Relaxed structures from a DFT study of AlClI2 adsorbed on Al-terminated Al3Ti(110)

They can include metastable forms and reference structures, such as a clean host or a free molecule. Learned potentials proposed many of the starting structures, and made any amorphous part.

A slab (Al67ClI2Ti18), relaxed in rev-vdW-DF2 with the first 48 atoms held:
88
Lattice="10.842 0 0 -2.7105 12.9145 0 0 0 25" pbc="T T F"
Al 1.355 2.152 6
Al 4.066 2.152 6
Al 6.776 2.152 6
Al 9.487 2.152 6
Al -1.355 6.457 6
Al 1.355 6.457 6
Al 4.066 6.457 6
Al 6.776 6.457 6
Al -1.355 10.762 6
Al 1.355 10.762 6
Al 4.066 10.762 6
Al 6.776 10.762 6
Al 0 0 7.355
Ti 2.711 0 7.355
Al 5.421 0 7.355
Ti 8.132 0 7.355
Ti 0 4.305 7.355
Al 2.71 4.305 7.355
Ti 5.421 4.305 7.355
Al 8.132 4.305 7.355
Al 0 8.61 7.355
Ti 2.711 8.61 7.355
Al 5.421 8.61 7.355
Ti 8.131 8.61 7.355
Al 1.355 2.152 8.71
Al 4.066 2.152 8.71
Al 6.776 2.152 8.71
Al 9.487 2.152 8.71
Al -1.355 6.457 8.71
Al 1.355 6.457 8.71
Al 4.066 6.457 8.71
Al 6.776 6.457 8.71
Al -1.355 10.762 8.71
Al 1.355 10.762 8.71
Al 4.066 10.762 8.71
Al 6.776 10.762 8.71
Ti 0 0 10.066
Al 2.711 0 10.066
Ti 5.421 0 10.066
Al 8.132 0 10.066
Al 0 4.305 10.066
Ti 2.71 4.305 10.066
Al 5.421 4.305 10.066
Ti 8.132 4.305 10.066
Ti 0 8.61 10.066
Al 2.711 8.61 10.066
Ti 5.421 8.61 10.066
Al 8.131 8.61 10.066
Al 1.351 2.151 11.411
Al 4.066 2.152 11.395
Al 6.779 2.153 11.411
Al 9.486 2.15 11.381
Al 1.354 6.449 11.418
Al 4.064 6.455 11.38
Al 6.773 6.458 11.382
Al 9.485 6.452 11.391
Al -1.352 10.762 11.413
Al 1.358 10.76 11.412
Al 4.068 10.764 11.411
Al 6.78 10.768 11.41
Ti 2.723 0.003 12.775
Ti 8.133 0.008 12.781
Ti -0.011 4.304 12.804
Ti 5.414 4.31 12.766
Ti 2.722 8.602 12.776
Ti 8.13 8.607 12.779
Al 8.109 4.334 12.904
Al 0.007 0.029 12.971
Al 2.708 4.315 12.96
Al 0.004 8.59 13.016
Al 5.429 8.642 12.96
Al 2.718 12.91 12.97
Al 4.087 2.154 14.041
Al 9.445 2.164 14.01
Al 4.102 6.474 14.011
Al 6.759 6.457 14.034
Al 1.385 2.12 14.137
Al 6.77 2.169 14.066
Al 9.44 6.464 14.083
Al -1.349 10.774 14.068
Al 1.36 10.761 14.066
Al 4.067 10.764 14.068
Al 6.789 10.768 14.067
Al 1.405 6.492 14.151
Al 0.01 4.372 15.473
Cl 1.551 5.889 16.457
I 0.8 2.193 16.935
I 8.814 5.439 16.872

A slab (Al67ClI2Ti18), relaxed in rev-vdW-DF2 with the first 48 atoms held:
88
Lattice="10.842 0 0 -2.7105 12.9145 0 0 0 25" pbc="T T F"
Al 1.355 2.152 6
Al 4.066 2.152 6
Al 6.776 2.152 6
Al 9.487 2.152 6
Al -1.355 6.457 6
Al 1.355 6.457 6
Al 4.066 6.457 6
Al 6.776 6.457 6
Al -1.355 10.762 6
Al 1.355 10.762 6
Al 4.066 10.762 6
Al 6.776 10.762 6
Al 0 0 7.355
Ti 2.711 0 7.355
Al 5.421 0 7.355
Ti 8.132 0 7.355
Ti 0 4.305 7.355
Al 2.71 4.305 7.355
Ti 5.421 4.305 7.355
Al 8.132 4.305 7.355
Al 0 8.61 7.355
Ti 2.711 8.61 7.355
Al 5.421 8.61 7.355
Ti 8.131 8.61 7.355
Al 1.355 2.152 8.71
Al 4.066 2.152 8.71
Al 6.776 2.152 8.71
Al 9.487 2.152 8.71
Al -1.355 6.457 8.71
Al 1.355 6.457 8.71
Al 4.066 6.457 8.71
Al 6.776 6.457 8.71
Al -1.355 10.762 8.71
Al 1.355 10.762 8.71
Al 4.066 10.762 8.71
Al 6.776 10.762 8.71
Ti 0 0 10.066
Al 2.711 0 10.066
Ti 5.421 0 10.066
Al 8.132 0 10.066
Al 0 4.305 10.066
Ti 2.71 4.305 10.066
Al 5.421 4.305 10.066
Ti 8.132 4.305 10.066
Ti 0 8.61 10.066
Al 2.711 8.61 10.066
Ti 5.421 8.61 10.066
Al 8.131 8.61 10.066
Al 1.355 2.153 11.398
Al 4.067 2.152 11.408
Al 6.776 2.154 11.378
Al 9.483 2.155 11.412
Al -1.354 6.452 11.41
Al 1.359 6.455 11.411
Al 4.069 6.46 11.41
Al 6.778 6.456 11.412
Al -1.356 10.763 11.379
Al 1.352 10.762 11.383
Al 4.064 10.768 11.393
Al 6.776 10.771 11.416
Ti 8.12 0 12.805
Ti 0.012 4.298 12.775
Ti 5.422 4.301 12.782
Ti 2.708 8.618 12.777
Ti 8.141 8.611 12.778
Ti -0.006 12.91 12.765
Al 2.688 12.882 12.904
Al 2.718 4.309 12.968
Al 8.138 4.277 12.972
Al 0.005 8.575 12.963
Al 5.425 8.633 13.013
Al 8.128 12.907 12.961
Al 6.736 2.14 14.007
Al 1.375 2.15 14.044
Al -1.321 10.745 14.01
Al 1.335 10.759 14.036
Al 4.059 2.136 14.063
Al 9.518 2.187 14.138
Al 9.487 6.443 14.067
Al 1.362 6.453 14.068
Al 4.07 6.458 14.065
Al 6.785 6.457 14.067
Al 6.824 10.732 14.148
Al 4.016 10.754 14.087
Al 5.429 12.851 15.473
Cl 6.976 11.346 16.455
I 8.908 2.123 16.934
I 3.399 11.769 16.875

A slab (Al67ClI2Ti18), relaxed in rev-vdW-DF2 with the first 48 atoms held:
88
Lattice="10.842 0 0 -2.7105 12.9145 0 0 0 25" pbc="T T F"
Al 1.355 2.152 6
Al 4.066 2.152 6
Al 6.776 2.152 6
Al 9.487 2.152 6
Al -1.355 6.457 6
Al 1.355 6.457 6
Al 4.066 6.457 6
Al 6.776 6.457 6
Al -1.355 10.762 6
Al 1.355 10.762 6
Al 4.066 10.762 6
Al 6.776 10.762 6
Al 0 0 7.355
Ti 2.711 0 7.355
Al 5.421 0 7.355
Ti 8.132 0 7.355
Ti 0 4.305 7.355
Al 2.71 4.305 7.355
Ti 5.421 4.305 7.355
Al 8.132 4.305 7.355
Al 0 8.61 7.355
Ti 2.711 8.61 7.355
Al 5.421 8.61 7.355
Ti 8.131 8.61 7.355
Al 1.355 2.152 8.71
Al 4.066 2.152 8.71
Al 6.776 2.152 8.71
Al 9.487 2.152 8.71
Al -1.355 6.457 8.71
Al 1.355 6.457 8.71
Al 4.066 6.457 8.71
Al 6.776 6.457 8.71
Al -1.355 10.762 8.71
Al 1.355 10.762 8.71
Al 4.066 10.762 8.71
Al 6.776 10.762 8.71
Ti 0 0 10.066
Al 2.711 0 10.066
Ti 5.421 0 10.066
Al 8.132 0 10.066
Al 0 4.305 10.066
Ti 2.71 4.305 10.066
Al 5.421 4.305 10.066
Ti 8.132 4.305 10.066
Ti 0 8.61 10.066
Al 2.711 8.61 10.066
Ti 5.421 8.61 10.066
Al 8.131 8.61 10.066
Al 1.356 2.159 11.399
Al 4.065 2.151 11.389
Al 6.773 2.152 11.408
Al 9.483 2.155 11.394
Al 1.358 6.457 11.414
Al 4.065 6.456 11.41
Al 6.776 6.459 11.407
Al 9.485 6.459 11.406
Al -1.357 10.774 11.377
Al 1.352 10.758 11.409
Al 4.07 10.76 11.393
Al 6.781 10.769 11.393
Ti 2.715 0.008 12.784
Ti 8.125 0.002 12.768
Ti -0.012 4.301 12.781
Ti 5.419 4.305 12.78
Ti 2.723 8.608 12.78
Ti 8.136 8.601 12.754
Al 10.828 0.005 12.912
Al 2.724 12.88 12.927
Al 2.7 4.297 12.977
Al 8.123 4.312 12.969
Al 0.007 8.614 13.002
Al 5.438 8.598 12.976
Al 4.106 2.184 14.01
Al 9.455 2.15 14.039
Al -1.322 10.776 14.042
Al 4.091 10.757 14.03
Al 6.778 2.142 14.06
Al 1.305 2.203 14.112
Al -1.352 6.453 14.063
Al 1.356 6.455 14.073
Al 4.06 6.459 14.066
Al 6.781 6.456 14.065
Al 1.43 10.714 14.123
Al 6.745 10.787 14.094
Al 2.825 0.032 15.358
I 8.176 10.633 16.494
Cl 1.341 11.559 16.626
I 1.651 1.745 17.008

A slab (Al67ClI2Ti18), relaxed in rev-vdW-DF2 with the first 48 atoms held:
88
Lattice="10.842 0 0 -2.7105 12.9145 0 0 0 25" pbc="T T F"
Al 1.355 2.152 6
Al 4.066 2.152 6
Al 6.776 2.152 6
Al 9.487 2.152 6
Al -1.355 6.457 6
Al 1.355 6.457 6
Al 4.066 6.457 6
Al 6.776 6.457 6
Al -1.355 10.762 6
Al 1.355 10.762 6
Al 4.066 10.762 6
Al 6.776 10.762 6
Al 0 0 7.355
Ti 2.711 0 7.355
Al 5.421 0 7.355
Ti 8.132 0 7.355
Ti 0 4.305 7.355
Al 2.71 4.305 7.355
Ti 5.421 4.305 7.355
Al 8.132 4.305 7.355
Al 0 8.61 7.355
Ti 2.711 8.61 7.355
Al 5.421 8.61 7.355
Ti 8.131 8.61 7.355
Al 1.355 2.152 8.71
Al 4.066 2.152 8.71
Al 6.776 2.152 8.71
Al 9.487 2.152 8.71
Al -1.355 6.457 8.71
Al 1.355 6.457 8.71
Al 4.066 6.457 8.71
Al 6.776 6.457 8.71
Al -1.355 10.762 8.71
Al 1.355 10.762 8.71
Al 4.066 10.762 8.71
Al 6.776 10.762 8.71
Ti 0 0 10.066
Al 2.711 0 10.066
Ti 5.421 0 10.066
Al 8.132 0 10.066
Al 0 4.305 10.066
Ti 2.71 4.305 10.066
Al 5.421 4.305 10.066
Ti 8.132 4.305 10.066
Ti 0 8.61 10.066
Al 2.711 8.61 10.066
Ti 5.421 8.61 10.066
Al 8.131 8.61 10.066
Al 1.352 2.15 11.41
Al 4.061 2.155 11.411
Al 6.775 2.157 11.411
Al 9.485 2.153 11.412
Al -1.355 6.456 11.378
Al 1.353 6.457 11.408
Al 4.066 6.457 11.397
Al 6.78 6.456 11.414
Al -1.355 10.756 11.393
Al 1.358 10.762 11.384
Al 4.067 10.76 11.378
Al 6.777 10.753 11.416
Ti -0.002 4.309 12.782
Ti 5.408 4.311 12.775
Ti 2.716 8.614 12.765
Ti 8.143 8.61 12.806
Ti 0.001 12.906 12.777
Ti 5.411 12.913 12.778
Al 0.023 8.641 12.902
Al 5.415 0.034 12.963
Al 2.701 4.3 12.968
Al 8.124 4.335 12.973
Al 5.425 8.616 12.962
Al 8.126 12.891 13.013
Al -1.315 6.472 14.006
Al 4.045 6.459 14.042
Al 1.376 10.764 14.037
Al 4.031 10.779 14.01
Al 1.35 2.152 14.065
Al 4.059 2.157 14.069
Al 6.775 2.167 14.067
Al 9.477 2.152 14.067
Al 6.745 6.424 14.143
Al 1.362 6.474 14.063
Al -1.304 10.769 14.086
Al 6.726 10.796 14.149
Al 8.118 8.678 15.476
Cl 6.575 10.198 16.456
I 7.325 6.501 16.938
I -0.686 9.74 16.88

A slab (Al67ClI2Ti18), relaxed in rev-vdW-DF2 with the first 48 atoms held:
88
Lattice="10.842 0 0 -2.7105 12.9145 0 0 0 25" pbc="T T F"
Al 1.355 2.152 6
Al 4.066 2.152 6
Al 6.776 2.152 6
Al 9.487 2.152 6
Al -1.355 6.457 6
Al 1.355 6.457 6
Al 4.066 6.457 6
Al 6.776 6.457 6
Al -1.355 10.762 6
Al 1.355 10.762 6
Al 4.066 10.762 6
Al 6.776 10.762 6
Al 0 0 7.355
Ti 2.711 0 7.355
Al 5.421 0 7.355
Ti 8.132 0 7.355
Ti 0 4.305 7.355
Al 2.71 4.305 7.355
Ti 5.421 4.305 7.355
Al 8.132 4.305 7.355
Al 0 8.61 7.355
Ti 2.711 8.61 7.355
Al 5.421 8.61 7.355
Ti 8.131 8.61 7.355
Al 1.355 2.152 8.71
Al 4.066 2.152 8.71
Al 6.776 2.152 8.71
Al 9.487 2.152 8.71
Al -1.355 6.457 8.71
Al 1.355 6.457 8.71
Al 4.066 6.457 8.71
Al 6.776 6.457 8.71
Al -1.355 10.762 8.71
Al 1.355 10.762 8.71
Al 4.066 10.762 8.71
Al 6.776 10.762 8.71
Ti 0 0 10.066
Al 2.711 0 10.066
Ti 5.421 0 10.066
Al 8.132 0 10.066
Al 0 4.305 10.066
Ti 2.71 4.305 10.066
Al 5.421 4.305 10.066
Ti 8.132 4.305 10.066
Ti 0 8.61 10.066
Al 2.711 8.61 10.066
Ti 5.421 8.61 10.066
Al 8.131 8.61 10.066
Al 1.358 2.15 11.411
Al 4.068 2.155 11.411
Al 6.78 2.158 11.41
Al 9.49 2.152 11.413
Al 1.356 6.457 11.395
Al 4.068 6.458 11.411
Al 6.776 6.455 11.382
Al 9.483 6.456 11.411
Al -1.356 10.754 11.418
Al 1.354 10.76 11.38
Al 4.062 10.763 11.382
Al 6.775 10.757 11.393
Ti 0.013 4.308 12.775
Ti 5.422 4.312 12.781
Ti 2.704 8.615 12.765
Ti 8.121 8.609 12.804
Ti 0.012 12.907 12.776
Ti 5.42 12.912 12.779
Al 5.399 8.639 12.905
Al 5.429 0.032 12.96
Al 2.718 4.3 12.97
Al 8.138 4.333 12.971
Al -0.003 8.62 12.959
Al -2.706 12.895 13.018
Al 1.377 6.459 14.041
Al 6.735 6.468 14.011
Al 1.392 10.779 14.011
Al 4.048 10.763 14.033
Al 1.359 2.152 14.065
Al 4.067 2.154 14.068
Al 6.789 2.159 14.067
Al 9.493 2.165 14.068
Al -1.325 6.424 14.137
Al 4.059 6.473 14.066
Al -1.304 10.798 14.15
Al 6.73 10.769 14.086
Al 8.148 8.677 15.472
Cl -1.146 10.185 16.455
I 8.925 6.493 16.934
I 6.115 9.757 16.874
